Relaxed surfaces of YIr2O6 (P-31m)

Miller indices refer to the conventional cell with roughly a = 5.3 Å, c = 4.8 Å. A slab's termination, or an adsorbate's site, needn't be the most stable one. Unless it was free, the lattice is the bulk crystal's, which may come from another functional.

A (0001) slab (8 Ir, 24 O and 4 Y atoms), relaxed in RPBE with the first 14 atoms held:
36
Lattice="5.2671 0 0 0 9.1228 0 0 0 25.0798" pbc="T T F"
O 1.887 0 11.173
O 4.324 1.634 11.173
O 1.69 2.927 11.173
O 4.521 4.561 11.173
O 1.69 6.196 11.173
O 4.324 7.489 11.173
Y 0 0 12.54
Y 2.634 4.561 12.54
O 3.38 0 13.907
O 0.944 1.634 13.907
O 3.577 2.927 13.907
O 0.747 4.561 13.907
O 3.577 6.196 13.907
O 0.944 7.489 13.907
O 1.042 1.833 8.806
O 1.042 7.29 8.806
O 3.182 0 8.9
O 3.687 2.8 9.038
O 0.652 4.561 8.963
O 3.687 6.323 9.038
Y 0.04 0 9.217
Ir 0.033 3.111 10.03
Ir 0.033 6.012 10.03
Ir 2.625 1.595 10.054
Ir 2.625 7.528 10.054
Ir 0.009 2.966 15.026
Ir 0.009 6.157 15.026
Ir 2.601 1.451 15.05
Ir 2.601 7.672 15.05
Y 2.594 4.561 15.863
O 4.213 1.762 16.042
O 4.213 7.361 16.042
O 1.982 0 16.117
O 4.718 4.561 16.18
O 1.591 2.729 16.274
O 1.591 6.394 16.274

A (0001) slab with C added as an adsorbate (1 C, 8 Ir, 24 O and 4 Y atoms, net moment 0.3 μB), relaxed in RPBE with the first 25 atoms held:
37
Lattice="5.2671 0 0 0 9.1228 0 0 0 25.0798" pbc="T T F"
O 3.182 0 7.65
O 1.042 1.833 7.556
O 1.042 7.29 7.556
O 0.652 4.561 7.713
O 3.687 2.8 7.788
O 3.687 6.323 7.788
Y 0.04 0 7.967
Ir 2.625 1.595 8.804
Ir 0.033 3.111 8.78
Ir 0.033 6.012 8.78
Ir 2.625 7.528 8.804
O 1.887 0 9.923
O 4.324 1.634 9.923
O 1.69 2.927 9.923
O 4.521 4.561 9.923
O 1.69 6.196 9.923
O 4.324 7.489 9.923
Y 0 0 11.29
Y 2.634 4.561 11.29
O 3.38 0 12.657
O 0.944 1.634 12.657
O 3.577 2.927 12.657
O 0.747 4.561 12.657
O 3.577 6.196 12.657
O 0.944 7.489 12.657
Ir 5.262 3.021 13.729
Ir 5.262 6.101 13.729
Ir 2.627 1.499 13.76
Ir 2.627 7.624 13.76
O 2.044 0 14.792
O 4.236 1.796 14.794
O 4.236 7.327 14.794
O 1.649 2.887 14.864
O 4.582 4.561 14.857
O 1.649 6.236 14.864
Y 2.635 4.561 15.843
C 2.642 4.561 18.188

A (0001) slab with C added as an adsorbate (1 C, 8 Ir, 24 O and 4 Y atoms, net moment 1.2 μB), relaxed in RPBE with the first 25 atoms held:
37
Lattice="5.2671 0 0 0 9.1228 0 0 0 25.0798" pbc="T T F"
O 3.182 0 7.65
O 1.042 1.833 7.556
O 1.042 7.29 7.556
O 0.652 4.561 7.713
O 3.687 2.8 7.788
O 3.687 6.323 7.788
Y 0.04 0 7.967
Ir 2.625 1.595 8.804
Ir 0.033 3.111 8.78
Ir 0.033 6.012 8.78
Ir 2.625 7.528 8.804
O 1.887 0 9.923
O 4.324 1.634 9.923
O 1.69 2.927 9.923
O 4.521 4.561 9.923
O 1.69 6.196 9.923
O 4.324 7.489 9.923
Y 0 0 11.29
Y 2.634 4.561 11.29
O 3.38 0 12.657
O 0.944 1.634 12.657
O 3.577 2.927 12.657
O 0.747 4.561 12.657
O 3.577 6.196 12.657
O 0.944 7.489 12.657
C 4.022 0 13.814
Ir 0.012 2.974 13.801
Ir 0.012 6.149 13.801
Ir 2.567 1.497 13.917
Ir 2.567 7.626 13.917
Y 2.768 4.561 14.774
O 1.74 0 14.881
O 4.046 2.192 15.046
O 4.905 4.561 14.987
O 4.046 6.931 15.046
O 1.579 2.753 15.074
O 1.579 6.37 15.074

A (0001) slab with C added as an adsorbate (1 C, 8 Ir, 24 O and 4 Y atoms, net moment 0.2 μB), relaxed in RPBE with the first 25 atoms held:
37
Lattice="5.2671 0 0 0 9.1228 0 0 0 25.0798" pbc="T T F"
O 3.182 0 7.65
O 1.042 1.833 7.556
O 1.042 7.29 7.556
O 0.652 4.561 7.713
O 3.687 2.8 7.788
O 3.687 6.323 7.788
Y 0.04 0 7.967
Ir 2.625 1.595 8.804
Ir 0.033 3.111 8.78
Ir 0.033 6.012 8.78
Ir 2.625 7.528 8.804
O 1.887 0 9.923
O 4.324 1.634 9.923
O 1.69 2.927 9.923
O 4.521 4.561 9.923
O 1.69 6.196 9.923
O 4.324 7.489 9.923
Y 0 0 11.29
Y 2.634 4.561 11.29
O 3.38 0 12.657
O 0.944 1.634 12.657
O 3.577 2.927 12.657
O 0.747 4.561 12.657
O 3.577 6.196 12.657
O 0.944 7.489 12.657
Ir 2.59 1.438 13.735
Ir 2.59 7.685 13.735
Ir 0.058 2.977 13.812
Ir 0.058 6.147 13.813
Y 2.705 4.563 14.558
C 5.241 0 14.801
O 4.573 1.14 14.832
O 4.573 7.983 14.832
O 1.286 0 14.875
O 1.683 2.75 15.005
O 4.76 4.562 15.045
O 1.681 6.374 15.006

A (0001) slab (8 Ir, 24 O and 4 Y atoms, net moment 1.4 μB), relaxed in RPBE with the first 25 atoms held:
36
Lattice="5.2671 0 0 0 9.1228 0 0 0 25.0798" pbc="T T F"
O 3.182 0 7.65
O 1.042 1.833 7.556
O 1.042 7.29 7.556
O 0.652 4.561 7.713
O 3.687 2.8 7.788
O 3.687 6.323 7.788
Y 0.04 0 7.967
Ir 2.625 1.595 8.804
Ir 0.033 3.111 8.78
Ir 0.033 6.012 8.78
Ir 2.625 7.528 8.804
O 1.887 0 9.923
O 4.324 1.634 9.923
O 1.69 2.927 9.923
O 4.521 4.561 9.923
O 1.69 6.196 9.923
O 4.324 7.489 9.923
Y 0 0 11.29
Y 2.634 4.561 11.29
O 3.38 0 12.657
O 0.944 1.634 12.657
O 3.577 2.927 12.657
O 0.747 4.561 12.657
O 3.577 6.196 12.657
O 0.944 7.489 12.657
Ir 0 3.006 13.722
Ir 0 6.117 13.722
Ir 2.624 1.485 13.762
Ir 2.624 7.638 13.762
O 2.041 0 14.825
O 4.22 1.817 14.816
O 4.22 7.306 14.816
O 1.649 2.877 14.916
O 4.602 4.561 14.887
O 1.649 6.246 14.916
Y 2.644 4.561 15.598

A (0001) slab (8 Ir, 24 O and 4 Y atoms), relaxed in r2SCAN with the first 14 atoms held:
36
Lattice="5.2051 0 0 0 9.0155 0 0 0 24.8581" pbc="T T F"
O 1.865 0 9.85
O 4.273 1.615 9.85
O 1.67 2.893 9.85
O 4.467 4.508 9.85
O 1.67 6.123 9.85
O 4.273 7.4 9.85
Y 0 0 11.181
Y 2.603 4.508 11.181
O 3.34 0 12.512
O 0.932 1.615 12.512
O 3.535 2.893 12.512
O 0.738 4.508 12.512
O 3.535 6.123 12.512
O 0.932 7.4 12.512
O 1.047 1.806 7.549
O 3.091 9.012 7.506
O 0.996 7.24 7.595
O 0.612 4.519 7.708
O 3.632 2.781 7.761
O 3.574 6.171 7.752
Y 5.147 0.042 7.925
Ir 2.592 1.55 8.732
Ir 0.048 3.072 8.742
Ir 0.01 5.965 8.745
Ir 2.587 7.458 8.728
Ir 2.555 1.435 13.62
Ir 0.01 2.958 13.63
Ir 0.015 6.065 13.634
Ir 2.592 7.559 13.617
Y 2.661 4.464 14.436
O 4.175 1.727 14.601
O 4.234 7.352 14.61
O 1.989 9.004 14.653
O 1.555 2.701 14.814
O 1.607 6.283 14.766
O 4.716 4.511 14.856

A (0001) slab (8 Ir, 24 O and 4 Y atoms), relaxed in r2SCAN with the first 11 atoms held:
36
Lattice="5.2051 0 0 0 9.0155 0 0 0 24.8581" pbc="T T F"
O 1.047 1.806 7.547
O 3.091 9.012 7.504
O 0.996 7.24 7.593
O 0.612 4.519 7.706
O 3.632 2.781 7.759
O 3.574 6.171 7.75
Y 5.147 0.042 7.923
Ir 2.592 1.55 8.73
Ir 0.048 3.072 8.74
Ir 0.01 5.965 8.743
Ir 2.587 7.458 8.726
O 1.658 0.012 9.647
O 4.407 1.412 9.695
O 4.391 7.593 9.698
O 1.655 2.899 9.868
O 4.468 4.52 9.939
O 1.667 6.087 9.859
Y 2.598 4.506 11.111
Y 0.017 0.001 11.349
O 3.308 8.994 12.448
O 0.934 1.658 12.555
O 0.912 7.391 12.58
O 3.417 3.134 12.788
O 3.424 5.881 12.779
O 0.958 4.504 12.859
Ir 2.557 1.443 13.655
Ir 2.586 7.543 13.663
Ir 0.015 2.971 13.769
Ir 0.012 6.05 13.781
Y 2.643 4.489 14.55
O 4.183 1.667 14.636
O 1.969 9.005 14.636
O 4.207 7.372 14.678
O 1.572 2.644 14.894
O 1.591 6.36 14.879
O 4.742 4.503 15.02

A (0001) slab with H added as an adsorbate (1 H, 8 Ir, 24 O and 4 Y atoms, net moment 1 μB), relaxed in r2SCAN with the first 11 atoms held:
37
Lattice="5.2051 0 0 0 9.0155 0 0 0 24.8581" pbc="T T F"
O 1.047 1.806 7.547
O 3.091 9.012 7.504
O 0.996 7.24 7.593
O 0.612 4.519 7.706
O 3.632 2.781 7.759
O 3.574 6.171 7.75
Y 5.147 0.042 7.923
Ir 2.592 1.55 8.73
Ir 0.048 3.072 8.74
Ir 0.01 5.965 8.743
Ir 2.587 7.458 8.726
O 1.671 0.007 9.639
O 4.407 1.416 9.674
O 4.4 7.606 9.679
O 1.662 2.907 9.886
O 1.658 6.088 9.873
O 4.452 4.515 9.957
Y 2.576 4.516 11.132
Y 0.066 9.011 11.323
O 3.321 0.009 12.346
O 0.864 7.474 12.642
O 0.849 1.526 12.664
O 3.378 2.993 12.844
O 3.387 6.039 12.83
O 0.931 4.505 12.895
Ir 2.59 1.323 13.705
Ir 2.597 7.699 13.696
Ir 0.006 2.908 13.817
Ir 0.015 6.115 13.813
Y 2.636 4.506 14.564
O 4.28 7.473 14.731
O 4.254 1.573 14.75
O 1.664 2.609 14.864
O 1.68 6.411 14.852
H 0.795 9.011 14.882
O 1.775 0.001 14.969
O 4.748 4.518 15.007

A (0001) slab with H added as an adsorbate (1 H, 8 Ir, 24 O and 4 Y atoms, net moment 1 μB), relaxed in r2SCAN with the first 11 atoms held:
37
Lattice="5.2051 0 0 0 9.0155 0 0 0 24.8581" pbc="T T F"
O 1.047 1.806 7.547
O 3.091 9.012 7.504
O 0.996 7.24 7.593
O 0.612 4.519 7.706
O 3.632 2.781 7.759
O 3.574 6.171 7.75
Y 5.147 0.042 7.923
Ir 2.592 1.55 8.73
Ir 0.048 3.072 8.74
Ir 0.01 5.965 8.743
Ir 2.587 7.458 8.726
O 1.666 0.008 9.656
O 4.405 1.411 9.686
O 4.397 7.61 9.695
O 1.655 2.896 9.876
O 4.478 4.514 9.944
O 1.656 6.094 9.86
Y 2.603 4.511 11.097
Y 0.005 9.011 11.35
O 3.297 0.045 12.481
O 0.902 1.624 12.593
O 0.937 7.397 12.585
O 3.439 3.105 12.745
O 0.969 4.508 12.842
O 3.431 5.874 12.77
Ir 2.549 1.448 13.695
Ir 2.594 7.556 13.674
Ir 5.191 2.936 13.771
Ir 0.025 6.037 13.764
Y 2.633 4.47 14.463
O 4.155 1.691 14.744
O 4.223 7.369 14.663
O 1.947 9.006 14.675
O 1.602 6.327 14.879
O 4.716 4.494 14.993
O 1.542 2.595 15.138
H 1.202 1.952 15.78

A (0001) slab with H added as an adsorbate (1 H, 8 Ir, 24 O and 4 Y atoms, net moment 1 μB), relaxed in r2SCAN with the first 11 atoms held:
37
Lattice="5.2051 0 0 0 9.0155 0 0 0 24.8581" pbc="T T F"
O 1.047 1.806 7.547
O 3.091 9.012 7.504
O 0.996 7.24 7.593
O 0.612 4.519 7.706
O 3.632 2.781 7.759
O 3.574 6.171 7.75
Y 5.147 0.042 7.923
Ir 2.592 1.55 8.73
Ir 0.048 3.072 8.74
Ir 0.01 5.965 8.743
Ir 2.587 7.458 8.726
O 1.669 0.007 9.647
O 4.405 1.415 9.682
O 4.4 7.609 9.686
O 1.658 2.903 9.876
O 1.655 6.094 9.871
O 4.465 4.515 9.951
Y 2.598 4.508 11.128
Y 0.019 0.013 11.331
O 3.338 0.001 12.428
O 0.923 1.623 12.576
O 0.897 7.426 12.628
O 3.385 3.101 12.817
O 3.376 5.913 12.799
O 0.895 4.506 12.875
Ir 2.565 1.404 13.683
Ir 2.542 7.586 13.666
Ir 5.201 2.94 13.786
Ir 5.199 6.037 13.781
Y 2.619 4.507 14.558
O 4.222 1.549 14.651
O 1.869 9.004 14.702
O 4.245 7.525 14.794
H 4.748 8.363 14.792
O 1.595 2.627 14.893
O 1.574 6.364 14.889
O 4.709 4.478 15.029

A (0001) slab with H added as an adsorbate (1 H, 8 Ir, 24 O and 4 Y atoms, net moment 1 μB), relaxed in r2SCAN with the first 11 atoms held:
37
Lattice="5.2051 0 0 0 9.0155 0 0 0 24.8581" pbc="T T F"
O 1.047 1.806 7.547
O 3.091 9.012 7.504
O 0.996 7.24 7.593
O 0.612 4.519 7.706
O 3.632 2.781 7.759
O 3.574 6.171 7.75
Y 5.147 0.042 7.923
Ir 2.592 1.55 8.73
Ir 0.048 3.072 8.74
Ir 0.01 5.965 8.743
Ir 2.587 7.458 8.726
O 1.666 0.012 9.637
O 4.409 1.417 9.685
O 4.393 7.591 9.686
O 1.658 2.905 9.882
O 4.444 4.52 9.949
O 1.67 6.079 9.87
Y 2.581 4.51 11.154
Y 0.07 0.015 11.306
O 3.339 0.008 12.357
O 0.86 7.454 12.611
O 0.861 1.525 12.663
O 3.328 6.022 12.848
O 3.357 3.006 12.864
O 0.891 4.516 12.909
Ir 2.551 1.295 13.7
Ir 2.543 7.731 13.7
Ir 0.011 2.949 13.801
Ir 5.178 6.131 13.796
Y 2.616 4.524 14.583
O 4.233 7.516 14.694
H 4.809 0.613 14.824
O 4.282 1.436 14.791
O 1.775 0.004 14.874
O 1.657 2.606 14.866
O 1.633 6.435 14.859
O 4.723 4.55 15.011

A (0001) slab (8 Ir, 24 O and 4 Y atoms), relaxed in r2SCAN with the first 11 atoms held:
36
Lattice="5.2051 0 0 0 9.0155 0 0 0 24.8581" pbc="T T F"
O 1.047 1.806 7.547
O 3.091 9.012 7.504
O 0.996 7.24 7.593
O 0.612 4.519 7.706
O 3.632 2.781 7.759
O 3.574 6.171 7.75
Y 5.147 0.042 7.923
Ir 2.592 1.55 8.73
Ir 0.048 3.072 8.74
Ir 0.01 5.965 8.743
Ir 2.587 7.458 8.726
O 1.665 0.012 9.636
O 4.41 1.415 9.685
O 4.393 7.59 9.687
O 1.658 2.905 9.878
O 4.447 4.52 9.948
O 1.668 6.083 9.87
Y 2.573 4.511 11.15
Y 0.074 0.004 11.314
O 3.336 0.003 12.347
O 0.877 1.56 12.626
O 0.873 7.456 12.622
O 3.346 6.006 12.846
O 3.347 3.007 12.851
O 0.924 4.505 12.892
Ir 2.569 1.295 13.705
Ir 2.567 7.716 13.701
Ir 5.196 2.906 13.792
Ir 5.196 6.106 13.789
Y 2.601 4.505 14.585
O 4.241 1.56 14.697
O 4.237 7.445 14.698
O 1.641 2.587 14.859
O 1.643 6.423 14.856
O 1.858 9.011 14.898
O 4.723 4.507 14.983

A (20-23) slab (16 Ir, 48 O and 8 Y atoms, net moment 0.9 μB), relaxed in r2SCAN with the first 29 atoms held:
72
Lattice="5.2051 0 0 2.6025 16.5601 0 0 0 26.8728" pbc="T T F"
O 4.273 6.068 11.417
O 0.932 2.208 11.553
O 5.943 9.966 11.921
Ir 5.205 11.804 11.919
O 4.273 13.55 11.981
Y 5.205 15.637 12.136
O 3.535 1.164 12.29
O 1.865 4.749 12.35
Ir 2.603 2.911 12.352
O 6.875 12.507 12.718
O 3.535 8.647 12.854
Ir 5.205 1.683 13.22
O 3.34 16.405 13.222
O 4.273 3.43 13.282
Y 5.205 5.517 13.436
O 6.138 7.604 13.591
Ir 5.205 9.35 13.653
O 4.467 11.188 13.651
O 1.67 2.386 14.019
O 6.138 15.087 14.154
O 3.34 6.285 14.523
Ir 2.603 8.123 14.52
O 1.67 9.869 14.583
Y 2.603 11.956 14.737
O 3.535 14.043 14.892
O 4.467 1.068 14.951
Ir 2.603 15.789 14.954
O 4.273 8.826 15.32
O 0.932 4.966 15.455
O 3.548 16.257 7.707
O 6.071 15.467 8.066
O 1.984 2.342 8.405
Ir 2.359 0.601 8.521
O 3.553 5.824 8.992
O 3.038 13.644 9.13
Y 5.204 13.864 9.197
Ir 2.489 15.64 9.17
O 4.247 0.895 9.326
O 0.872 4.973 9.642
Y 5.269 2.827 9.674
O 4.402 8.41 9.736
Ir 5.091 6.702 9.806
O 4.382 15.861 9.999
O 6.124 12.14 10.174
O 3.356 3.569 10.633
Ir 2.56 5.412 10.588
O 1.676 7.198 10.573
O 6.698 14.74 10.767
Y 2.679 9.194 10.971
O 3.535 11.28 10.965
Ir 2.547 13.002 11.005
Y 2.512 1.826 15.911
O 6.003 12.678 15.851
Ir 5.227 14.527 15.858
O 4.269 16.287 15.919
O 1.864 7.472 16.241
O 3.516 3.837 16.304
Ir 2.638 5.626 16.286
O 6.858 15.287 16.534
O 3.593 11.348 16.768
O 0.797 2.643 17.115
Ir 5.307 4.345 17.066
O 4.323 6.078 17.235
Y 5.141 8.223 17.203
O 4.693 13.841 17.531
O 6.123 10.18 17.562
Ir 5.293 12.022 17.627
O 1.635 5.233 17.88
O 3.299 8.941 18.348
Ir 2.743 10.683 18.355
O 6.881 12.225 18.627
O 4.25 11.517 19.15

A (2-1-11) slab (20 Ir, 60 O and 10 Y atoms), relaxed in r2SCAN with the first 32 atoms held:
90
Lattice="9.0155 0 0 0 10.8835 0 0 0 26.9219" pbc="T T F"
O 1.615 0.875 12.221
O 7.4 0.875 12.221
O 2.893 6.316 12.221
O 6.123 6.316 12.221
O 4.508 0.968 12.392
Y 0 2.489 12.404
O 4.508 4.011 12.415
O 0 6.41 12.392
Y 4.508 7.931 12.404
O 0 9.453 12.415
O 1.615 4.104 12.586
O 7.4 4.104 12.586
O 2.893 9.546 12.586
O 6.123 9.546 12.586
Ir 3.005 0.391 13.546
Ir 6.01 0.391 13.546
Ir 1.503 5.833 13.546
Ir 7.513 5.833 13.546
O 2.893 2.119 14.507
O 6.123 2.119 14.507
O 1.615 7.561 14.507
O 7.4 7.561 14.507
O 0 2.213 14.678
Y 4.508 3.734 14.689
O 0 5.256 14.701
O 4.508 7.654 14.678
Y 0 9.176 14.689
O 4.508 10.697 14.701
O 2.893 5.349 14.872
O 6.123 5.349 14.872
O 1.615 10.79 14.872
O 7.4 10.79 14.872
O 2.812 4.138 7.761
O 6.203 4.138 7.761
O 1.696 9.58 7.761
O 7.32 9.58 7.761
O 0 4.171 7.922
O 4.508 9.613 7.922
Y 0 0.097 8.015
Y 4.508 5.538 8.015
O 1.445 1.794 8.068
O 7.571 1.794 8.068
O 3.063 7.235 8.068
O 5.953 7.235 8.068
Ir 1.519 3.436 8.874
Ir 7.497 3.436 8.874
Ir 2.989 8.878 8.874
Ir 6.026 8.878 8.874
O 1.595 5.143 9.962
O 7.421 5.143 9.962
O 2.913 10.585 9.962
O 6.103 10.585 9.962
O 0 2.882 10.122
O 4.508 8.324 10.122
O 2.89 2.891 10.225
O 6.126 2.891 10.225
O 4.508 5.204 10.156
O 1.618 8.333 10.225
O 7.397 8.333 10.225
O 0 10.646 10.156
Y 4.508 1.244 10.254
Y 0 6.685 10.254
Ir 2.997 4.6 11.271
Ir 6.019 4.6 11.271
Ir 1.511 10.042 11.271
Ir 7.505 10.042 11.271
Ir 1.5 1.621 15.883
Ir 7.516 1.621 15.883
Ir 3.008 7.063 15.883
Ir 6.008 7.063 15.883
O 0 1.101 16.94
O 1.606 3.4 16.902
O 7.409 3.4 16.902
Y 0 5.036 16.908
O 4.508 6.543 16.94
O 2.901 8.842 16.902
O 6.115 8.842 16.902
Y 4.508 10.478 16.908
O 2.541 0.728 17.254
O 6.474 0.728 17.254
O 1.967 6.17 17.254
O 7.048 6.17 17.254
Ir 3.26 2.563 17.507
Ir 5.756 2.563 17.507
Ir 1.248 8.004 17.506
Ir 7.767 8.004 17.506
O 4.508 3.965 18.036
O 0 9.407 18.035
O 4.508 1.531 18.547
O 0 6.972 18.547

A (11-20) slab (16 Ir, 48 O and 8 Y atoms), relaxed in r2SCAN:
72
Lattice="9.0155 0 0 0 9.5581 0 0 0 24.9726" pbc="T T F"
O 0 3.169 7.649
O 0 7.949 7.649
O 2.851 3.588 7.775
O 6.164 3.588 7.775
O 2.852 8.367 7.775
O 6.164 8.367 7.775
Ir 1.54 2.562 8.568
Ir 7.476 2.562 8.568
Ir 1.54 7.341 8.568
Ir 7.476 7.341 8.568
Y 4.508 4.697 8.83
Y 4.508 9.476 8.83
O 0 1.402 9.208
O 0 6.18 9.207
O 2.901 1.404 9.528
O 6.114 1.404 9.528
O 2.901 6.183 9.527
O 6.115 6.183 9.527
O 1.606 3.39 10.302
O 7.409 3.39 10.302
O 1.606 8.169 10.302
O 7.41 8.169 10.302
O 4.508 3.442 10.552
O 4.508 8.221 10.551
Y 0 0.068 11.082
Y 0 4.847 11.081
Ir 2.99 2.362 11.28
Ir 6.025 2.362 11.28
Ir 2.99 7.141 11.279
Ir 6.025 7.141 11.279
O 1.568 1.247 12.08
O 7.448 1.247 12.08
O 4.508 1.356 12.081
O 1.567 6.027 12.08
O 7.448 6.027 12.08
O 4.508 6.134 12.08
O 0 3.423 12.891
O 2.94 3.532 12.893
O 6.075 3.532 12.893
O 0 8.203 12.892
O 2.94 8.31 12.893
O 6.075 8.31 12.893
Ir 1.518 2.417 13.693
Ir 7.498 2.417 13.693
Ir 1.518 7.196 13.693
Ir 7.498 7.196 13.693
Y 4.508 4.711 13.891
Y 4.508 9.49 13.891
O 0 1.337 14.421
O 0 6.116 14.421
O 2.902 1.389 14.671
O 6.114 1.389 14.671
O 2.902 6.169 14.671
O 6.113 6.169 14.671
O 1.607 3.375 15.445
O 7.409 3.375 15.445
O 1.607 8.154 15.446
O 7.409 8.154 15.446
O 4.508 3.377 15.765
O 4.508 8.157 15.766
Y 0 0.082 16.143
Y 0 4.861 16.142
Ir 2.968 2.217 16.404
Ir 6.048 2.217 16.404
Ir 2.968 6.996 16.405
Ir 6.048 6.996 16.405
O 1.656 1.191 17.198
O 7.359 1.191 17.198
O 1.656 5.97 17.198
O 7.359 5.97 17.198
O 4.508 1.61 17.324
O 4.508 6.389 17.324

A (20-23) slab (16 Ir, 48 O and 8 Y atoms, net moment 1.6 μB), relaxed in r2SCAN:
72
Lattice="5.2051 0 0 2.6025 16.5601 0 0 0 25.5719" pbc="T T F"
O 3.52 12.989 7.819
O 0.735 4.659 7.943
O 4.799 8.119 8.023
Ir 5.731 6.507 8.244
O 6.054 12.169 8.407
O 2.16 7.097 8.47
O 4.379 15.588 8.467
Ir 5.061 13.902 8.618
Y 5.071 10.119 8.679
O 3.549 3.02 8.839
O 4.439 5.671 9.403
O 3.168 10.746 9.401
Ir 2.504 12.649 9.405
O 6.852 14.446 9.366
O 0.907 2.031 9.475
Ir 5.193 3.804 9.503
Y 2.686 16.485 9.681
O 4.265 13.22 10.218
Ir 2.586 2.564 10.414
O 6.075 9.487 10.445
O 3.308 0.673 10.516
O 1.679 4.341 10.488
Y 2.661 6.388 10.654
O 3.486 8.478 11.101
O 6.972 12.005 11.148
O 4.3 3.22 11.215
Ir 2.557 10.19 11.248
O 3.531 15.924 11.556
O 6.022 7.141 11.703
Ir 5.179 8.907 12.108
O 4.328 10.683 12.102
O 1.845 1.985 12.169
Ir 2.621 0.15 12.3
Y 5.186 12.784 12.371
O 6.135 14.933 12.371
O 3.551 5.965 12.658
O 1.654 9.672 12.914
O 4.276 0.705 13.201
Y 5.225 2.853 13.201
Ir 2.584 15.487 13.272
O 3.36 13.652 13.403
O 0.877 4.955 13.47
Ir 5.232 6.73 13.464
O 4.388 8.497 13.868
O 4.277 16.274 14.016
Ir 2.648 5.447 14.324
O 3.438 3.632 14.424
O 6.11 12.418 14.357
O 1.719 7.159 14.471
Y 2.544 9.249 14.918
O 4.335 6.15 15.127
O 3.526 11.296 15.084
O 7.102 14.965 15.056
Ir 2.619 13.073 15.158
O 0.94 2.418 15.354
Y 5.122 15.712 15.891
Ir 5.217 11.834 16.069
O 4.298 13.606 16.097
O 3.558 1.191 16.206
Ir 2.702 2.989 16.167
O 2.037 4.891 16.171
O 5.971 9.967 16.169
O 6.861 12.617 16.733
Y 5.34 5.518 16.893
Ir 5.349 1.735 16.954
O 0.826 0.049 17.105
O 3.045 8.54 17.102
O 4.356 3.469 17.165
Ir 4.679 9.13 17.328
O 5.611 7.518 17.549
O 4.47 10.978 17.629
O 1.685 2.648 17.752

A (4-2-21) slab (20 Ir, 60 O and 10 Y atoms, net moment 1 μB), relaxed in r2SCAN with the first 36 atoms held:
90
Lattice="9.0155 0 0 -4.5077 9.9061 0 0 0 28.7678" pbc="T T F"
Y 4.508 6.662 11.967
O 0 8.14 12.329
O -2.893 8.191 12.517
O 2.893 8.191 12.517
Ir -1.503 4.357 12.595
Ir 1.503 4.357 12.595
O 2.893 0.522 12.672
O 6.123 0.522 12.672
O 0 0.573 12.86
Y 4.508 2.051 13.222
O 0 3.529 13.584
O 2.893 3.58 13.772
O 6.123 3.58 13.772
O -1.615 5.817 13.928
O 1.615 5.817 13.928
Ir -3.005 9.652 13.85
Ir 3.005 9.652 13.85
O 4.508 5.868 14.116
Y 0 7.346 14.478
O 4.508 8.824 14.84
O -1.615 8.875 15.028
O 1.615 8.875 15.028
Ir 3.005 5.041 15.106
Ir 6.01 5.041 15.106
O 1.615 1.206 15.183
O 7.4 1.206 15.183
O 4.508 1.257 15.371
Y 0 2.735 15.733
O 4.508 4.213 16.096
O -1.615 4.264 16.284
O 1.615 4.264 16.284
Ir 3.005 0.429 16.361
Ir 6.01 0.429 16.361
O -2.893 6.501 16.439
O 2.893 6.501 16.439
O 0 6.552 16.627
O 4.508 8.794 7.696
O -1.679 9.22 7.679
O 1.679 9.22 7.679
Y 4.508 0.652 8.363
Ir -2.977 8.463 8.748
Ir 2.977 8.463 8.748
O 3.06 2.289 8.835
O 5.955 2.289 8.835
O -1.703 4.681 9.028
O 1.703 4.681 9.028
O 4.508 4.619 9.187
Y 0 5.949 9.64
O 4.508 7.606 9.749
O -1.629 7.596 9.93
O 1.629 7.596 9.93
Ir 2.986 3.731 9.976
Ir 6.029 3.731 9.976
O -2.902 9.781 10.177
O 2.902 9.781 10.177
O 0 9.825 10.398
Y 0 1.394 10.897
O 4.508 2.925 11.077
O 1.596 2.926 11.164
O 7.42 2.926 11.164
O 2.901 5.144 11.431
O 6.114 5.144 11.431
Ir -1.508 8.966 11.353
Ir 1.508 8.966 11.353
O 0 5.267 11.627
Y 4.508 8.022 17.051
O 0 9.456 17.361
O -2.891 9.606 17.55
O 2.891 9.606 17.55
Ir -1.501 5.685 17.666
Ir 1.501 5.685 17.666
O 2.914 1.825 17.779
O 6.101 1.825 17.779
O 0 1.888 17.937
Y 4.508 3.399 18.068
O 0 4.932 18.596
O 2.66 4.54 18.845
O 6.356 4.54 18.845
O -1.619 7.286 18.938
O 1.619 7.286 18.938
Ir 1.524 1.029 18.968
Ir 7.492 1.029 18.968
Ir 3.261 6.379 19.351
Ir 5.755 6.379 19.351
Y 0 8.908 19.392
O 4.508 7.981 19.526
O 0 0.775 20.037
O 2.825 0.295 20.057
O 6.191 0.295 20.057
O 4.508 5.589 20.501
